Relaxed crystal structures

Ti2MnCu2Cd2 (I4/mmm), relaxed in r2SCAN:
{"group": "I4/mmm", "cell": {"a": 3.052, "c": 22.859}, "sites": [["Mn", "2a", 0, 0, 0], ["Ti", "4e", 0, 0, 0.4387], ["Cu", "4e", 0, 0, 0.1266], ["Cd", "4e", 0, 0, 0.2994]]}

Ti2MnCu2Hg2 (I4/mmm), relaxed in r2SCAN:
{"group": "I4/mmm", "cell": {"a": 3.082, "c": 22.812}, "sites": [["Mn", "2a", 0, 0, 0], ["Ti", "4e", 0, 0, 0.4391], ["Cu", "4e", 0, 0, 0.1255], ["Hg", "4e", 0, 0, 0.3016]]}

Ti2MnCu2Zn2 (I4/mmm), relaxed in r2SCAN:
{"group": "I4/mmm", "cell": {"a": 3.002, "c": 20.746}, "sites": [["Mn", "2a", 0, 0, 0], ["Ti", "4e", 0, 0, 0.4322], ["Cu", "4e", 0, 0, 0.1453], ["Zn", "4e", 0, 0, 0.2894]]}

Ti4MnCu3Cd2 (P4mm), relaxed in r2SCAN:
{"group": "P4mm", "cell": {"a": 3.025, "c": 16.617}, "sites": [["Mn", "1a", 0, 0, 0], ["Ti", "1b", 0.5, 0.5, 0.0851], ["Cu", "1a", 0, 0, 0.1807], ["Ti", "1b", 0.5, 0.5, 0.2803], ["Ti", "1a", 0, 0, 0.3894], ["Cu", "1b", 0.5, 0.5, 0.4815], ["Cd", "1a", 0, 0, 0.5857], ["Cd", "1b", 0.5, 0.5, 0.7217], ["Cu", "1a", 0, 0, 0.8246], ["Ti", "1b", 0.5, 0.5, 0.9157]]}

Ti6MnCu4Cd2 (I4/mmm), relaxed in r2SCAN:
{"group": "I4/mmm", "cell": {"a": 3.009, "c": 43.684}, "sites": [["Mn", "2a", 0, 0, 0], ["Ti", "4e", 0, 0, 0.4677], ["Cu", "4e", 0, 0, 0.0691], ["Ti", "4e", 0, 0, 0.3927], ["Ti", "4e", 0, 0, 0.1491], ["Cu", "4e", 0, 0, 0.3157], ["Cd", "4e", 0, 0, 0.2241]]}

Ti6MnCu4Cd2 (I4/mmm), relaxed in r2SCAN:
{"group": "I4/mmm", "cell": {"a": 3.061, "c": 41.989}, "sites": [["Mn", "2a", 0, 0, 0], ["Ti", "4e", 0, 0, 0.4665], ["Cu", "4e", 0, 0, 0.0685], ["Cu", "4e", 0, 0, 0.4012], ["Ti", "4e", 0, 0, 0.1333], ["Ti", "4e", 0, 0, 0.3242], ["Cd", "4e", 0, 0, 0.2251]]}
